Relaxed structures from a DFT study of the asymmetric 60° grain boundary (3 1 -12)/(0 0 1) in D023 Al3Zr

They can include metastable forms and reference structures, such as a clean host or a free molecule. Learned potentials proposed many of the starting structures, and made any amorphous part.

A form of the boundary (186 Al and 62 Zr atoms), relaxed in r2SCAN:
248
Lattice="12.0487 0 0.0027 -3.9871 12.0096 0.0127 2.3403 -5.1499 29.9523" pbc="T T T"
Al 0 0 0
Al 7.545 4.502 0.007
Al 3.021 9.004 0.038
Zr 5.611 10.545 0.148
Al 5.05 0.325 0.92
Zr 0.443 4.808 0.861
Zr 7.633 1.855 1.039
Al 10.059 3.328 0.969
Al 3.039 6.331 0.954
Al 5.512 7.838 0.957
Al 8.054 9.367 0.963
Al -1.446 10.871 0.961
Al 0.509 2.174 1.833
Zr -1.558 8.182 1.796
Al 3.038 3.65 1.863
Al 8.037 6.705 1.88
Al 1.045 9.698 1.877
Al 10.037 0.674 1.986
Zr 5.636 5.189 1.974
Al 3.549 11.18 1.977
Al 3.095 0.976 2.76
Al 5.564 2.468 2.754
Al -1.522 5.53 2.816
Al 1.085 6.962 2.819
Zr -3.523 11.518 2.805
Al 8.092 4.047 2.873
Al 6.058 10.008 2.928
Zr 3.625 8.484 2.978
Zr 10.525 2.883 3.749
Al 1.056 4.385 3.764
Al 8.553 8.926 3.763
Al 8.059 1.431 3.909
Al 3.561 5.738 3.851
Al 6.007 7.36 3.865
Al -0.95 10.454 3.871
Zr 5.662 -0.096 3.976
Al 1.079 1.722 4.475
Al -0.97 7.698 4.483
Zr 8.447 6.318 4.638
Al 1.432 9.094 4.568
Zr 3.728 2.984 4.692
Al 6.108 4.553 4.716
Al 10.478 0.205 4.802
Al 4.089 10.589 4.824
Al 0.986 -0.734 5.803
Zr 1.671 6.469 5.829
Zr 6.59 9.517 5.767
Al 3.967 8.18 6.128
Al 3.946 0.355 6.324
Al 6.084 2.279 6.281
Al 0.211 4.056 6.333
Al 8.358 4.088 6.287
Al 9.193 8.547 6.42
Al 8.108 0.509 6.517
Al -1.514 6.123 6.476
Al 6.272 6.597 6.517
Al 10.32 2.287 6.554
Al 4.116 4.823 6.569
Al 1.98 10.643 6.621
Al -0.037 8.648 6.736
Al 2.087 2.286 6.775
Al 2.154 8.415 8.319
Al 10.237 0.356 8.44
Al 2.17 4.497 8.48
Al 6.225 4.478 8.519
Zr 8.324 6.454 8.485
Zr 4.175 10.414 8.526
Al 2.164 0.403 8.609
Al 6.159 0.466 8.626
Zr 8.184 2.428 8.587
Zr 4.178 2.483 8.611
Al 10.237 4.368 8.618
Al 6.25 8.477 8.605
Zr 8.267 10.4 8.589
Zr 0.169 6.408 8.692
Zr 4.207 6.508 8.653
Zr 4.182 -1.503 8.779
Zr 0.174 2.407 8.754
Al -1.756 8.46 8.818
Al 10.207 -1.56 10.64
Al 8.206 0.426 10.646
Al 6.25 6.442 10.649
Al 4.212 8.47 10.644
Al 2.156 -1.543 10.725
Al 6.219 -1.548 10.69
Al 0.149 0.409 10.688
Al 4.193 0.485 10.719
Al 10.198 2.4 10.703
Al 2.203 2.451 10.715
Al 6.199 2.466 10.669
Al 0.196 4.432 10.718
Al 4.199 4.465 10.667
Al 8.215 4.454 10.651
Al -1.829 6.421 10.703
Al 2.197 6.442 10.683
Al 0.24 8.446 10.736
Al 8.207 8.438 10.671
Zr 4.19 -1.555 12.728
Zr 8.204 -1.559 12.71
Zr 12.212 -1.558 12.722
Zr 0.176 2.436 12.728
Zr 8.208 2.445 12.713
Zr 4.204 2.463 12.732
Zr 0.195 6.444 12.727
Zr 8.221 6.449 12.717
Zr 4.217 6.456 12.702
Al 6.205 0.448 12.824
Al 10.208 0.44 12.844
Al 6.214 4.456 12.833
Al 6.218 8.452 12.809
Al 2.184 0.451 12.87
Al 2.199 4.45 12.853
Al 10.222 4.438 12.857
Al -1.811 8.449 12.858
Al 2.21 8.451 12.879
Al 2.182 -1.55 14.985
Al 6.193 -1.551 14.986
Al 10.21 -1.56 14.966
Al 0.175 0.44 14.98
Al 4.195 0.446 14.989
Al 8.202 0.451 14.975
Al 2.191 2.448 14.981
Al 6.204 2.439 14.973
Al 10.216 2.45 14.971
Al 0.193 4.443 14.987
Al 8.217 4.446 14.976
Al 4.205 4.454 14.985
Al 2.207 6.442 14.983
Al 6.214 6.448 14.968
Al -1.815 6.453 14.975
Al 4.215 8.445 14.972
Al 8.227 8.444 14.972
Al 0.199 8.454 14.991
Al 4.191 -1.558 17.148
Al 8.198 -1.557 17.079
Al 12.22 -1.556 17.099
Al 4.194 2.438 17.124
Al 8.21 2.444 17.104
Al 0.187 2.456 17.101
Al 4.204 6.446 17.133
Al 8.225 6.443 17.088
Al 0.2 6.454 17.114
Zr 2.188 0.444 17.241
Zr 10.214 0.45 17.23
Zr 2.201 4.449 17.244
Zr 6.204 4.431 17.225
Zr 10.233 4.457 17.23
Zr 6.218 8.449 17.23
Zr -1.803 8.451 17.236
Zr 2.205 8.453 17.248
Zr 6.192 0.438 17.255
Al 10.168 -1.552 19.222
Al 10.212 2.461 19.24
Al 8.206 4.442 19.243
Al 6.215 6.408 19.239
Al 8.253 8.437 19.233
Al 6.197 -1.576 19.314
Al 2.202 -1.545 19.286
Al 4.158 0.451 19.308
Al 8.211 0.451 19.275
Al 12.238 0.473 19.254
Al 2.194 2.44 19.306
Al 6.21 2.428 19.291
Al 4.21 4.428 19.289
Al 0.211 4.494 19.255
Al 2.202 6.467 19.311
Al 10.259 6.484 19.269
Al 4.189 8.442 19.267
Al 0.202 8.453 19.317
Al 12.164 -1.567 21.14
Zr 10.214 -3.613 21.166
Zr 10.234 4.487 21.203
Zr 6.202 0.385 21.305
Zr 10.239 0.486 21.265
Al 0.172 2.526 21.34
Zr 6.231 4.411 21.346
Al 4.25 6.427 21.332
Al 8.245 6.49 21.349
Zr 2.142 -3.507 21.369
Zr 6.234 -3.52 21.432
Al 4.158 -1.583 21.353
Al 4.183 2.416 21.439
Zr 2.224 4.465 21.371
Zr 2.085 0.44 21.473
Al 8.239 2.397 21.477
Al 0.172 6.538 21.518
Al 8.255 -1.521 21.639
Al 10.446 -1.754 23.221
Al 8.322 4.607 23.183
Al 8.428 -3.75 23.337
Al 4.137 0.297 23.441
Al 6.292 2.071 23.389
Al 0.089 4.606 23.404
Al 2.3 6.385 23.44
Al 1.215 -1.654 23.538
Al 11.922 0.77 23.482
Al 10.198 2.837 23.625
Al 6.463 6.539 23.634
Al 2.05 2.805 23.671
Al 4.325 4.615 23.677
Al 6.442 -1.286 23.829
Zr 8.737 0.424 24.129
Zr 3.819 -2.624 24.19
Al 9.422 7.628 24.155
Al 6.319 -3.696 25.133
Al 4.301 2.34 25.241
Al -0.069 6.688 25.155
Zr 1.962 0.576 25.32
Zr 6.681 3.909 25.265
Al 8.977 -2.201 25.39
Al 11.378 -0.804 25.475
Al 9.329 5.171 25.482
Al 2.35 5.463 26.049
Zr 4.746 6.989 25.982
Al 11.358 -3.561 26.086
Al 4.401 -0.467 26.092
Al 6.847 1.156 26.106
Al 1.856 -2.033 26.195
Al 9.352 2.509 26.193
Zr -0.116 4.01 26.209
Al 4.351 -3.115 27.03
Zr 6.784 -1.591 26.979
Al 9.324 -0.069 27.138
Al 11.93 1.364 27.141
Al 2.317 2.846 27.085
Zr 13.931 -4.624 27.153
Al 4.844 4.425 27.203
Al 7.314 5.917 27.198
Al 6.859 -4.287 27.981
Zr 4.773 1.704 27.983
Al 0.372 6.219 27.971
Al 9.364 -2.804 28.08
Al 2.372 0.189 28.078
Al 7.371 3.243 28.094
Al 9.9 4.72 28.124
Zr 11.967 -1.289 28.162
Zr 2.776 5.038 28.918
Al 11.854 -3.978 28.996
Al 2.355 -2.473 28.995
Al 4.897 -0.944 29
Al 7.369 0.562 29.004
Al 0.35 3.565 28.988
Al 5.359 6.568 29.038
Zr 9.965 2.086 29.096
Zr 4.798 -3.651 29.81
Al 7.387 -2.11 29.919
Al 0.347 0.855 29.952
Al 2.864 2.391 29.951

A form of the boundary (204 Al and 68 Zr atoms), relaxed in r2SCAN:
272
Lattice="12.0487 0 -0.0015 -3.9871 12.0096 0.006 0.1586 -3.1376 32.8428" pbc="T T T"
Zr 7.473 3.142 0.409
Zr 2.579 0.209 0.545
Al 5.03 1.671 0.469
Al 10.06 4.667 0.483
Al 0.5 6.17 0.473
Al 3.035 7.683 0.459
Al 5.573 9.168 0.469
Al 8.07 10.668 0.468
Zr 5.479 6.478 1.322
Al 7.563 0.504 1.431
Al 10.064 2.004 1.448
Al 3.031 5.012 1.437
Al 8.072 8.006 1.4
Al -1.479 9.512 1.414
Al 1.031 11.019 1.416
Zr 0.592 3.541 1.553
Zr 3.479 9.825 2.284
Al 0.494 0.838 2.382
Al 3.035 2.373 2.391
Al 5.572 3.858 2.389
Al 8.101 5.319 2.363
Al 1.038 8.35 2.369
Al 6.083 11.33 2.385
Zr -1.379 6.862 2.461
Zr 5.476 1.173 3.225
Al 3.524 7.186 3.249
Al 3.003 -0.277 3.301
Al 8.092 2.682 3.31
Al 6.061 8.655 3.304
Al -1.449 4.178 3.417
Al 1.029 5.688 3.379
Zr -3.378 10.203 3.403
Zr 3.5 4.519 4.221
Al 6.137 5.966 4.207
Al 8.587 7.474 4.169
Al 1.504 10.532 4.218
Al 8.109 -0.05 4.264
Al -0.927 9.063 4.268
Zr 10.661 1.482 4.406
Al 1.061 2.996 4.374
Zr 1.498 7.902 5.13
Al 4.077 9.387 5.237
Al 0.997 0.391 5.324
Al 3.594 1.933 5.259
Al 6.108 3.435 5.266
Al -0.979 6.467 5.328
Al 6.595 10.749 5.282
Zr 8.714 4.914 5.414
Al 6.012 0.681 5.924
Al 4.151 6.735 5.867
Al 8.464 2.079 5.987
Zr -0.579 11.297 6.032
Al 1.307 5.212 6.124
Zr 6.771 8.004 6.117
Al -2.911 9.572 6.144
Al -0.921 3.56 6.276
Zr 8.713 -0.543 7.286
Zr 1.687 2.572 7.259
Al 11.025 1.2 7.617
Al 4.795 3.095 7.733
Al 6.929 5.397 7.722
Al 9.061 7.322 7.746
Al 3.027 9.185 7.76
Al -1.034 5.513 7.942
Al 1.144 7.315 7.941
Al -0.779 9.239 7.866
Al 5.331 -0.677 8.018
Al 1.244 -0.378 7.969
Al 8.962 3.634 8.043
Al 3.144 5.277 7.975
Al 7.124 9.824 8.014
Al 7.029 1.588 8.156
Al 5.047 7.432 8.159
Al 9.113 1.423 9.809
Al 1.093 5.376 9.944
Al 5.102 9.515 9.918
Zr 3.162 -0.582 10.03
Al 1.133 1.461 10.023
Zr -0.931 3.412 9.987
Al 5.115 5.43 10.048
Zr -0.924 7.433 10.028
Zr 7.11 7.487 10.044
Al -2.89 9.479 9.99
Zr 7.094 -0.568 10.137
Zr 11.138 -0.506 10.107
Al 5.094 1.448 10.082
Zr 3.119 3.437 10.14
Al 9.087 5.462 10.056
Zr 3.106 7.381 10.138
Al 1.133 9.382 10.056
Zr 7.072 3.487 10.163
Al 1.113 -0.566 12.111
Al 5.097 -0.575 12.147
Al 9.112 -0.555 12.126
Al 3.092 1.429 12.125
Al 11.133 1.462 12.092
Al 1.078 3.441 12.116
Al 9.134 3.448 12.114
Al -0.926 5.428 12.099
Al 7.127 5.477 12.144
Al 1.089 7.406 12.139
Al 5.132 7.453 12.145
Al 9.128 7.458 12.114
Al -0.897 9.439 12.12
Al 3.127 9.433 12.142
Al 7.121 9.462 12.113
Al 7.115 1.448 12.156
Al 5.1 3.45 12.175
Al 3.09 5.424 12.165
Zr 11.13 -0.554 14.145
Zr 3.092 -0.564 14.164
Zr 7.11 -0.563 14.167
Zr -0.923 3.439 14.157
Zr 3.096 3.437 14.174
Zr 7.123 3.447 14.162
Zr -0.91 7.445 14.161
Zr 3.108 7.442 14.165
Zr 7.133 7.459 14.171
Al 1.086 1.441 14.276
Al 5.108 1.441 14.308
Al 9.121 1.441 14.305
Al 1.09 5.438 14.29
Al 5.114 5.449 14.302
Al 9.132 5.449 14.264
Al 1.105 9.44 14.296
Al -2.907 9.451 14.284
Al 5.129 9.451 14.292
Al 1.082 -0.561 16.419
Al 5.098 -0.557 16.42
Al 9.122 -0.562 16.42
Al -0.916 1.442 16.426
Al 3.093 1.44 16.422
Al 7.115 1.443 16.43
Al 1.087 3.436 16.419
Al 5.109 3.449 16.422
Al 9.131 3.443 16.424
Al -0.915 5.444 16.42
Al 3.107 5.438 16.422
Al 7.129 5.451 16.425
Al 1.101 7.444 16.414
Al 5.123 7.447 16.422
Al 9.132 7.445 16.419
Al -0.906 9.449 16.425
Al 3.118 9.444 16.425
Al 7.134 9.448 16.426
Al 7.112 -0.553 18.548
Al 3.102 3.438 18.542
Al -0.905 7.446 18.54
Al 3.108 7.447 18.536
Al 3.087 -0.564 18.552
Al 11.123 -0.564 18.56
Al -0.916 3.438 18.581
Al 7.126 3.449 18.554
Al 7.13 7.446 18.568
Zr 1.083 1.428 18.673
Zr 5.108 1.446 18.679
Zr 9.126 1.442 18.683
Zr 1.093 5.44 18.682
Zr 5.12 5.45 18.671
Zr 9.139 5.449 18.687
Zr -2.914 9.441 18.699
Zr 1.106 9.45 18.677
Zr 5.124 9.451 18.68
Al 1.095 -0.575 20.731
Al 9.113 -0.552 20.724
Al 5.089 -0.546 20.702
Al -0.912 1.429 20.73
Al 3.084 1.434 20.7
Al 7.128 1.481 20.705
Al 1.089 3.411 20.701
Al 5.126 3.463 20.679
Al 9.142 3.459 20.745
Al -0.918 5.439 20.73
Al 3.116 5.437 20.669
Al 7.138 5.446 20.728
Al 1.101 7.439 20.689
Al 5.125 7.458 20.72
Al -0.896 9.442 20.718
Al 3.119 9.462 20.697
Al 7.103 9.453 20.733
Al -2.916 7.425 20.752
Zr 5.11 1.506 22.706
Zr 1.144 5.4 22.681
Zr 5.097 5.45 22.704
Zr -2.922 9.394 22.737
Zr 1.122 9.455 22.707
Al 7.083 -0.495 22.788
Zr 1.106 1.4 22.8
Zr 9.14 1.455 22.816
Al -0.871 3.425 22.788
Al 3.102 3.457 22.796
Al 3.123 7.44 22.762
Al 7.083 7.426 22.821
Zr 5.054 9.469 22.814
Al 3.114 -0.628 22.926
Al 11.106 -0.592 22.854
Al 7.123 3.511 22.901
Zr 9.147 5.475 22.857
Al -0.897 7.464 23.035
Al 3.169 1.455 24.685
Al 1.187 7.299 24.688
Al 1.092 -0.937 24.83
Al -0.746 5.254 24.801
Al 2.885 9.564 24.826
Al 7.072 1.572 24.903
Al 9.25 3.374 24.902
Al 5.072 3.61 24.869
Al 6.972 9.265 24.875
Al 8.995 -0.352 24.978
Al 5.189 -0.298 25.085
Al -0.845 1.565 25.098
Al 1.287 3.49 25.123
Al 3.422 5.792 25.111
Al -2.809 7.687 25.227
Zr 6.529 6.315 25.585
Zr -0.497 9.43 25.558
Al 9.137 5.328 26.568
Al 11.127 -0.685 26.7
Zr 1.445 0.883 26.727
Al 6.909 3.675 26.72
Zr 8.795 -2.41 26.812
Al -0.248 6.808 26.857
Al 2.204 8.206 26.921
Al 4.065 2.152 26.977
Zr -0.498 3.973 27.43
Al 9.195 2.42 27.516
Al 7.219 8.496 27.521
Al 1.621 -1.862 27.562
Al 4.139 -0.5 27.607
Al 2.108 5.452 27.578
Al 4.622 6.954 27.585
Zr 6.718 0.985 27.714
Zr -2.445 7.405 28.438
Al 7.155 5.891 28.471
Al 6.712 -1.645 28.626
Al 9.143 -0.176 28.577
Al 2.079 2.921 28.638
Zr 4.716 4.368 28.623
Al 0.108 8.937 28.581
Al -0.371 1.413 28.676
Zr 11.594 -1.316 29.441
Al 9.665 4.709 29.428
Al 2.155 0.232 29.54
Al 7.187 3.199 29.465
Al 0.124 6.205 29.534
Al 5.213 9.164 29.543
Al 4.692 1.701 29.595
Zr 2.74 7.714 29.62
Zr 9.596 2.025 30.384
Al 2.133 -2.443 30.459
Al 7.178 0.537 30.475
Al 0.115 3.568 30.481
Al 2.644 5.029 30.455
Al 5.181 6.515 30.453
Al 7.722 8.049 30.462
Zr 4.737 -0.938 30.56
Zr 7.624 5.346 31.291
Al 7.185 -2.132 31.429
Al 9.695 -0.625 31.43
Al 0.144 0.881 31.444
Al 5.185 3.875 31.408
Al -1.848 6.883 31.396
Al 0.653 8.383 31.413
Zr 2.737 2.409 31.522
Zr 5.637 8.678 32.3
Al 0.146 -1.781 32.377
Al 2.643 -0.281 32.376
Al 5.181 1.204 32.385
Al 7.716 2.717 32.372
Al -1.844 4.22 32.361
Zr 0.743 5.745 32.435
Al 3.186 7.217 32.376

A form of the boundary (204 Al and 68 Zr atoms), relaxed in r2SCAN:
272
Lattice="12.0487 0 0.0029 -3.9871 12.0096 0.0119 0.6297 -3.3683 32.7528" pbc="T T T"
Zr 7.468 3.146 0.412
Zr 2.583 0.21 0.539
Al 5.027 1.676 0.472
Al 10.054 4.671 0.484
Al 0.496 6.173 0.468
Al 3.039 7.676 0.462
Al 5.57 9.162 0.468
Al 8.072 10.666 0.466
Zr 5.481 6.481 1.337
Al 7.56 0.504 1.428
Al 10.065 1.999 1.436
Al 3.029 5.023 1.443
Al 8.075 8.001 1.411
Al -1.477 9.509 1.401
Al 1.035 11.02 1.412
Zr 0.592 3.544 1.539
Zr 3.484 9.819 2.28
Al 0.508 0.834 2.364
Al 3.039 2.379 2.38
Al 5.557 3.863 2.386
Al 8.086 5.328 2.381
Al 1.04 8.35 2.364
Al 6.094 11.32 2.376
Zr -1.394 6.869 2.47
Zr 5.48 1.176 3.229
Al 3.011 -0.275 3.292
Al 8.099 2.676 3.301
Al 3.541 7.191 3.294
Al 6.082 8.647 3.316
Al 10.593 4.173 3.384
Al 1.028 5.706 3.359
Zr -3.361 10.193 3.388
Al 8.122 -0.047 4.24
Zr 3.496 4.531 4.249
Al 8.55 7.476 4.231
Al 1.537 10.552 4.217
Al 1.062 2.99 4.325
Al 6.116 5.992 4.269
Al -0.923 9.063 4.253
Zr 10.679 1.46 4.38
Zr 1.48 7.935 5.132
Al 3.552 1.925 5.23
Al 6.112 3.434 5.206
Al 4.114 9.388 5.158
Al 1.015 0.353 5.299
Al -0.995 6.486 5.345
Al 6.643 10.733 5.251
Zr 8.726 4.883 5.375
Al 6.032 0.709 5.944
Al 8.478 2.066 5.971
Al 4.103 6.748 6.009
Zr -0.524 11.263 6.02
Al 1.34 5.246 6.082
Al -2.887 9.531 6.125
Al -0.946 3.557 6.185
Zr 6.663 8.034 6.246
Zr 8.78 -0.585 7.212
Zr 1.539 2.607 7.17
Al 11.079 1.12 7.528
Al -0.553 8.933 7.571
Al 9.218 7.238 7.665
Al 3.669 8.861 7.718
Al 1.69 10.824 7.729
Al 7.137 5.474 7.764
Al 1.381 -0.428 7.944
Al 3.923 1.227 7.94
Al 5.414 3.41 7.865
Al 3.271 5.064 7.868
Al -0.768 5.422 7.925
Al 1.485 7.256 7.915
Al 9.086 3.598 8.013
Al 7.289 9.903 7.973
Al 7.153 1.448 8.199
Al 9.307 1.322 9.76
Al 5.352 9.381 9.786
Zr -0.737 3.306 9.934
Al 1.32 5.249 9.872
Al -2.668 9.384 9.935
Zr 3.431 -0.728 9.953
Al 1.381 1.377 10.003
Zr 3.394 3.304 10.044
Al 5.37 5.368 9.952
Al 9.311 5.385 10.025
Zr -0.7 7.333 9.973
Zr 7.354 7.413 10.001
Al 1.385 9.235 10.013
Zr 7.315 -0.7 10.076
Zr 11.375 -0.557 10.098
Zr 3.361 7.241 10.068
Al 5.371 1.323 10.195
Zr 7.315 3.399 10.173
Al -0.682 5.329 12.047
Al 1.363 -0.675 12.074
Al 5.339 -0.703 12.111
Al 9.344 -0.675 12.076
Al 3.322 1.313 12.094
Al 7.381 1.328 12.139
Al 11.373 1.372 12.068
Al 1.322 3.349 12.052
Al 5.336 3.357 12.143
Al 9.374 3.357 12.083
Al 3.334 5.315 12.099
Al 7.359 5.391 12.109
Al 1.331 7.284 12.074
Al 5.37 7.356 12.065
Al 9.364 7.37 12.065
Al -0.651 9.331 12.056
Al 3.363 9.308 12.074
Al 7.368 9.366 12.06
Zr 3.333 -0.675 14.125
Zr 7.353 -0.678 14.127
Zr 11.369 -0.659 14.1
Zr -0.677 3.339 14.117
Zr 3.336 3.335 14.13
Zr 7.363 3.344 14.129
Zr -0.668 7.338 14.107
Zr 3.352 7.334 14.109
Zr 7.366 7.361 14.123
Al 1.327 1.334 14.235
Al 1.333 5.337 14.232
Al 9.371 5.35 14.218
Al -2.667 9.346 14.237
Al 1.346 9.326 14.242
Al 5.368 9.343 14.239
Al 5.35 1.332 14.264
Al 9.363 1.336 14.275
Al 5.355 5.347 14.267
Al 1.324 -0.669 16.377
Al 5.339 -0.663 16.38
Al 9.361 -0.667 16.38
Al -0.675 1.338 16.382
Al 3.336 1.331 16.377
Al 7.358 1.337 16.389
Al 1.331 3.332 16.374
Al 5.352 3.341 16.382
Al 9.374 3.339 16.384
Al -0.675 5.337 16.372
Al 3.348 5.336 16.374
Al 7.369 5.344 16.382
Al -2.674 7.339 16.371
Al 1.342 7.339 16.368
Al 5.364 7.345 16.379
Al -0.662 9.343 16.376
Al 3.36 9.339 16.376
Al 7.376 9.345 16.38
Al 3.331 -0.666 18.518
Al 11.366 -0.669 18.519
Al 7.353 -0.65 18.514
Al -0.671 3.327 18.538
Al 3.345 3.329 18.489
Al 7.366 3.339 18.525
Al -0.664 7.34 18.481
Al 3.35 7.344 18.493
Al 7.372 7.343 18.521
Zr 1.333 1.315 18.634
Zr 5.347 1.342 18.647
Zr 9.368 1.338 18.649
Zr 1.336 5.333 18.627
Zr 5.364 5.341 18.626
Zr 9.377 5.337 18.639
Zr 1.347 9.354 18.63
Zr 5.366 9.351 18.631
Zr -2.669 9.335 18.656
Al 1.34 3.285 20.647
Al 3.363 5.319 20.614
Al 1.318 7.348 20.617
Al 3.36 9.38 20.645
Al 1.332 -0.689 20.696
Al 9.351 -0.655 20.7
Al 5.336 -0.632 20.682
Al -0.665 1.306 20.691
Al 3.329 1.32 20.691
Al 7.368 1.393 20.682
Al 9.382 3.347 20.71
Al 5.365 3.361 20.657
Al -0.675 5.32 20.673
Al 7.377 5.327 20.704
Al -2.673 7.304 20.688
Al 5.377 7.363 20.662
Al -0.645 9.352 20.68
Al 7.337 9.351 20.682
Zr 1.384 5.277 22.584
Al 3.329 7.353 22.561
Al 7.314 -0.559 22.743
Zr 5.339 1.435 22.688
Al -0.611 3.291 22.732
Zr 5.306 5.372 22.712
Zr -2.676 9.233 22.658
Zr 1.384 9.376 22.68
Al 11.367 -0.708 22.822
Zr 1.346 1.263 22.756
Zr 9.399 1.344 22.783
Al 3.33 3.309 22.804
Zr 9.436 5.371 22.822
Al 7.318 7.3 22.753
Zr 5.268 9.405 22.804
Al 7.379 3.427 22.885
Al 3.347 -0.704 22.97
Al -0.608 7.355 22.996
Al 1.546 7.229 24.557
Al -0.387 5.079 24.744
Al 1.41 -1.227 24.784
Al 7.214 1.42 24.842
Al 9.468 3.254 24.831
Al 4.776 7.45 24.816
Al 7.319 9.104 24.812
Al 5.428 3.612 24.888
Al 3.286 5.266 24.891
Al 7.01 -2.147 25.027
Al 5.031 -0.184 25.038
Al 1.563 3.202 24.992
Al -0.519 1.439 25.091
Al 9.253 -0.256 25.185
Al -2.38 7.556 25.229
Zr -0.08 9.262 25.544
Zr 7.16 6.069 25.586
Zr 2.036 0.642 26.51
Al 11.586 -0.855 26.631
Al 9.646 5.119 26.571
Zr 9.224 -2.586 26.736
Al 4.596 1.929 26.748
Al 7.36 3.43 26.675
Al 0.221 6.611 26.785
Al 2.667 7.968 26.813
Al 9.695 2.191 27.411
Zr -0.026 3.793 27.381
Al 2.056 -2.057 27.505
Al 5.147 6.751 27.526
Al 7.684 8.323 27.457
Al 4.585 -0.711 27.598
Zr 7.22 0.741 27.625
Al 2.587 5.243 27.55
Al 7.637 5.686 28.431
Zr -1.98 7.216 28.376
Al 7.162 -1.876 28.54
Al 9.623 -0.387 28.504
Al 0.15 1.201 28.525
Al 2.583 2.685 28.487
Zr 5.204 4.145 28.508
Al 0.577 8.723 28.516
Zr 12.06 -1.517 29.368
Al 2.617 0.029 29.44
Al 7.671 2.97 29.397
Al -1.893 4.504 29.372
Al 5.158 1.486 29.462
Al 0.6 6.001 29.455
Zr 3.219 7.501 29.527
Al 5.689 8.951 29.464
Zr 10.094 1.808 30.287
Al 2.605 -2.644 30.381
Al 7.66 0.326 30.392
Al 0.613 3.349 30.375
Al 3.142 4.814 30.37
Al 5.661 6.298 30.376
Al 8.192 7.843 30.392
Zr 5.216 -1.143 30.476
Zr 8.107 5.133 31.217
Al 7.664 -2.344 31.344
Al 0.624 0.675 31.345
Al 5.67 3.653 31.314
Al -1.365 6.678 31.32
Al 1.139 8.172 31.328
Al 10.177 -0.833 31.355
Zr 3.219 2.196 31.419
Zr 6.116 8.466 32.217
Al 0.627 -1.99 32.29
Al 3.129 -0.486 32.288
Al 5.661 1.001 32.294
Al 8.203 2.504 32.288
Al -1.355 4.006 32.273
Zr 1.231 5.531 32.344
Al 3.672 7 32.284
